Relaxed structures: I-42d CuAlSe2(110) on P-4m2 AlInP2(112) [zincblende (110)]

2 cells of CuAlSe2(110) on 2 of AlInP2(112), with [1-10] along [11-1]; the film is strained by +2.7% and +1.7% in the plane and −1.7% along its normal. The learned potential PET-MAD placed the film on the substrate, for up to three pairs of terminations. DFT then relaxed up to 6 Å on each side of the interface, with the rest of the substrate held and the rest of the film rigid, and the same atoms of each slab alone.

The interface (42 Al, 24 Cu, 18 In, 36 P and 48 Se atoms), relaxed in r2SCAN+rVV10:
168
Lattice="0 8.0216 0 -11.3126 0 0 0 0 53.76" pbc="T T F"
P -7.132 5.844 6.935
P -1.476 5.844 6.935
P -7.332 2.04 7.098
P -1.676 2.04 7.098
In -6.048 7.989 7.614
In -0.392 7.989 7.614
Al -6.079 3.911 7.661
Al -0.423 3.911 7.661
P -9.918 3.85 9.137
P -4.262 3.85 9.137
In -8.487 5.938 9.111
In -2.831 5.938 9.111
Al -8.498 1.945 9.159
Al -2.841 1.945 9.159
P -9.89 0.022 9.329
P -4.234 0.022 9.329
P -7.088 1.855 11.112
P -1.431 1.855 11.112
Al -5.671 7.956 11.245
Al -0.015 7.956 11.245
In -5.681 3.963 11.254
In -0.025 3.963 11.254
P -7.113 6.053 11.281
P -1.456 6.053 11.281
P -9.899 7.875 13.136
P -4.242 7.875 13.136
In -8.485 1.949 13.226
In -2.828 1.949 13.226
Al -8.485 5.96 13.226
Al -2.828 5.96 13.226
P -9.899 4.045 13.316
P -4.242 4.045 13.316
P -7.07 5.881 15.141
P -1.414 5.881 15.141
Al -5.656 3.966 15.231
Al 0 3.966 15.231
In -5.656 7.977 15.231
In 0 7.977 15.231
P -7.07 2.051 15.321
P -1.414 2.051 15.321
P -9.899 3.887 17.147
P -4.242 3.887 17.147
Al -8.485 1.972 17.237
Al -2.828 1.972 17.237
In -8.485 5.983 17.237
In -2.828 5.983 17.237
P -9.899 0.057 17.327
P -4.242 0.057 17.327
P -1.425 1.872 19.15
P -7.077 1.884 19.161
In -5.661 3.981 19.238
In -0.011 3.963 19.238
Al -5.655 7.991 19.238
Al -0.002 7.989 19.234
P -7.068 6.078 19.33
P -1.413 6.071 19.341
P -9.901 7.875 21.144
In -8.509 1.965 21.249
Al -2.845 5.99 21.245
P -4.235 7.919 21.154
In -2.794 1.988 21.283
P -9.899 4.082 21.336
P -4.238 4.073 21.326
Al -8.46 5.982 21.265
In -5.787 7.883 23.139
In -0.058 0.01 23.189
Al -0.079 3.968 23.171
Al -5.699 4.073 23.194
P -1.49 5.91 23.233
P -7.023 2.078 23.324
P -7.22 5.85 23.261
P -1.424 2.085 23.376
Cu -2.794 2.104 25.123
Cu -8.429 6.005 25.116
Al -8.459 1.929 25.178
Se -9.904 3.98 25.221
Se -4.32 3.997 25.217
Al -2.841 5.882 25.16
Se -9.815 7.986 25.311
Se -4.138 7.992 25.291
Se -1.419 5.976 27.12
Se -7.067 1.971 27.159
Se -1.437 1.981 27.167
Cu -5.713 3.984 27.179
Al -0.073 3.972 27.171
Se -7.072 5.993 27.161
Al -5.7 7.987 27.176
Cu -0.048 8.006 27.157
Cu -8.537 1.959 29.09
Al -2.863 1.973 29.101
Se -9.899 3.986 29.068
Se -4.238 3.967 29.1
Al -8.513 5.986 29.09
Cu -2.862 5.979 29.075
Se -9.905 7.971 29.101
Se -4.24 7.994 29.09
Se -7.074 1.983 31.032
Se -1.414 1.954 31.024
Al -5.684 3.973 31.027
Cu -0.042 3.975 31.028
Se -7.071 5.965 31.024
Se -1.417 5.994 31.032
Cu -5.698 7.986 31.028
Al -0.028 7.983 31.027
Al -8.512 1.967 32.965
Cu -2.87 1.967 32.962
Se -9.899 3.958 32.97
Se -4.245 3.988 32.962
Cu -8.526 5.978 32.962
Al -2.856 5.978 32.965
Se -9.902 7.999 32.962
Se -4.243 7.969 32.97
Se -7.071 1.954 34.898
Se -1.417 1.983 34.906
Cu -5.698 3.975 34.903
Al -0.028 3.973 34.902
Se -7.074 5.994 34.906
Se -1.414 5.965 34.898
Al -5.684 7.983 34.902
Cu -0.042 7.986 34.903
Cu -8.526 1.967 36.837
Al -2.856 1.967 36.84
Se -9.902 3.988 36.837
Se -4.243 3.958 36.845
Al -8.512 5.978 36.84
Cu -2.87 5.978 36.837
Se -9.899 7.969 36.845
Se -4.245 7.999 36.837
Se -7.074 1.983 38.781
Se -1.414 1.954 38.773
Al -5.684 3.973 38.777
Cu -0.042 3.975 38.778
Se -7.071 5.965 38.773
Se -1.417 5.994 38.781
Cu -5.698 7.986 38.778
Al -0.028 7.983 38.777
Al -8.512 1.967 40.715
Cu -2.87 1.967 40.712
Se -9.899 3.958 40.719
Se -4.245 3.988 40.712
Cu -8.526 5.978 40.712
Al -2.856 5.978 40.715
Se -9.902 7.999 40.712
Se -4.243 7.969 40.719
Se -7.017 1.944 42.618
Se -1.417 1.98 42.632
Se -7.073 5.99 42.632
Se -1.36 5.955 42.618
Al -11.308 3.939 42.67
Al -5.652 7.95 42.67
Cu -5.67 3.992 42.767
Cu -0.014 8.003 42.767
Se -9.779 0.052 44.623
Al -2.872 2.004 44.584
Se -9.821 3.959 44.555
Se -4.123 4.063 44.623
Al -8.528 6.015 44.584
Se -4.164 7.97 44.555
Cu -8.141 2.096 44.756
Cu -2.485 6.107 44.756
Al -6.172 3.813 45.806
Al -0.515 7.824 45.806
Cu -6.107 0.033 45.908
Cu -0.45 4.044 45.908
Se -1.446 1.901 46.476
Se -7.103 5.912 46.476
Se -7.04 1.958 46.849
Se -1.383 5.969 46.849

The strained slab of I-42d CuAlSe2(110) alone (24 Al, 24 Cu and 48 Se atoms), relaxed in r2SCAN+rVV10:
96
Lattice="0 8.0216 0 -11.3126 0 0 0 0 35.84" pbc="T T F"
Se -4.222 3.958 6.943
Se -9.878 7.969 6.943
Se -9.927 3.901 7.29
Se -4.27 7.912 7.29
Cu -3.28 2.024 7.853
Cu -8.937 6.035 7.853
Al -9.003 1.805 7.993
Al -3.347 5.815 7.994
Cu -10.987 0.11 9.027
Cu -5.331 4.121 9.027
Se -1.343 1.96 9.228
Se -6.945 2.059 9.163
Al -0.032 4.009 9.192
Se -7 5.971 9.228
Se -1.288 6.07 9.163
Al -5.688 8.02 9.192
Cu -8.491 1.983 11.022
Cu -2.835 5.994 11.022
Al -2.824 1.932 11.125
Al -8.481 5.943 11.125
Se -4.191 3.946 11.163
Se -9.901 3.978 11.151
Se -9.847 7.957 11.163
Se -4.245 7.989 11.151
Se -1.411 1.946 13.069
Se -7.071 1.976 13.077
Al -5.681 3.965 13.073
Cu -0.039 3.968 13.073
Se -7.068 5.957 13.069
Se -1.414 5.987 13.077
Cu -5.695 7.979 13.073
Al -0.025 7.976 13.073
Al -8.509 1.959 15.011
Cu -2.867 1.96 15.008
Se -9.896 3.951 15.015
Se -4.242 3.981 15.008
Cu -8.523 5.97 15.008
Al -2.853 5.97 15.011
Se -9.899 7.992 15.008
Se -4.24 7.962 15.015
Se -7.068 1.946 16.944
Cu -5.695 3.968 16.948
Al -0.025 3.965 16.948
Se -1.411 5.957 16.944
Al -5.681 7.976 16.948
Cu -0.039 7.979 16.948
Se -1.414 1.976 16.952
Se -7.071 5.987 16.952
Cu -8.523 1.96 18.883
Al -2.853 1.959 18.886
Se -9.899 3.981 18.883
Se -4.24 3.951 18.89
Al -8.509 5.97 18.886
Cu -2.867 5.97 18.883
Se -9.896 7.962 18.89
Se -4.242 7.992 18.883
Se -1.411 1.946 20.819
Se -7.071 1.976 20.827
Al -5.681 3.965 20.823
Cu -0.039 3.968 20.823
Se -7.068 5.957 20.819
Se -1.414 5.987 20.827
Cu -5.695 7.979 20.823
Al -0.025 7.976 20.823
Al -8.509 1.959 22.76
Cu -2.867 1.96 22.757
Se -9.896 3.951 22.765
Se -4.242 3.981 22.758
Cu -8.523 5.97 22.757
Al -2.853 5.97 22.76
Se -9.899 7.992 22.758
Se -4.24 7.962 22.765
Se -7.014 1.936 24.664
Se -1.414 1.972 24.678
Al -11.305 3.932 24.716
Se -1.357 5.947 24.664
Se -7.07 5.983 24.678
Al -5.649 7.943 24.716
Cu -5.668 3.985 24.812
Cu -0.011 7.995 24.812
Al -2.869 1.997 26.629
Se -9.818 3.952 26.6
Al -8.525 6.008 26.629
Se -4.161 7.963 26.6
Se -9.776 0.045 26.669
Se -4.12 4.056 26.669
Cu -8.138 2.088 26.802
Cu -2.482 6.099 26.802
Al -6.169 3.806 27.851
Al -0.512 7.817 27.851
Cu -6.104 0.026 27.953
Cu -0.447 4.037 27.953
Se -1.443 1.894 28.521
Se -7.1 5.905 28.521
Se -7.037 1.95 28.894
Se -1.381 5.961 28.894
